Relaxed structures: Cr(110) on LaAlO3(11−20) (rhombohedral perovskite structure)

The metal film is strained to fit the substrate, and the learned potential PET-MAD placed it. DFT then relaxed the substrate's upper half and the film's two nearest planes, with the rest of the film rigid.

The substrate's slab alone (8 Al, 8 La and 24 O atoms), relaxed in r2SCAN+rVV10:
40
Lattice="-0.0136 5.3435 0 -7.5637 0 0 0 0 28.4476" pbc="T T F"
O -3.806 1.671 5.5
O -7.553 3.668 5.5
La -1.898 2.67 6.418
O -1.905 5.341 6.412
La -5.68 2.669 6.457
O -5.687 5.342 6.539
Al -3.764 0.216 6.594
Al -0.032 5.124 6.594
O -0.057 1.429 7.616
O -3.74 3.911 7.615
O -3.719 1.197 8.091
O -0.078 4.144 8.091
O -5.68 2.671 9.063
Al -7.558 2.665 9.187
Al -3.802 2.677 9.187
La -5.687 5.342 9.209
La -1.904 5.342 9.22
O -1.898 2.671 9.293
O -7.461 1.261 10.464
O -3.898 4.082 10.464
O -3.891 1.411 10.614
O -7.468 3.933 10.614
O -1.905 5.343 11.786
Al -3.795 0.005 11.891
La -5.68 2.671 11.869
La -1.899 2.671 11.858
Al -7.565 5.337 11.891
O -5.673 0 12.015
O -0.071 1.473 12.986
O -3.726 3.869 12.986
O -3.733 1.239 13.462
O -0.062 4.102 13.463
Al -0.025 2.452 14.483
O -5.68 2.67 14.538
Al -3.771 2.888 14.483
La -5.687 5.342 14.621
O -1.898 2.671 14.664
La -1.905 5.341 14.659
O -7.547 0.997 15.577
O -3.814 4.343 15.577

The strained film alone (24 Cr atoms), relaxed in r2SCAN+rVV10:
24
Lattice="-0.0136 5.3435 0 -7.5637 0 0 0 0 28.4476" pbc="T T F"
Cr -2.775 0.129 17.735
Cr -5.299 1.019 17.735
Cr -0.259 1.91 17.735
Cr -2.782 2.8 17.735
Cr -5.306 3.691 17.735
Cr -0.265 4.582 17.735
Cr -6.557 0.129 19.778
Cr -1.517 1.019 19.778
Cr -4.041 1.91 19.778
Cr -6.564 2.8 19.778
Cr -1.524 3.691 19.778
Cr -4.048 4.582 19.778
Cr -2.776 0.129 21.835
Cr -5.299 1.019 21.835
Cr -0.259 1.91 21.835
Cr -2.782 2.8 21.835
Cr -5.306 3.691 21.835
Cr -0.266 4.582 21.835
Cr -6.557 0.129 23.918
Cr -1.517 1.019 23.918
Cr -4.041 1.91 23.918
Cr -6.564 2.8 23.918
Cr -1.524 3.691 23.918
Cr -4.048 4.582 23.918
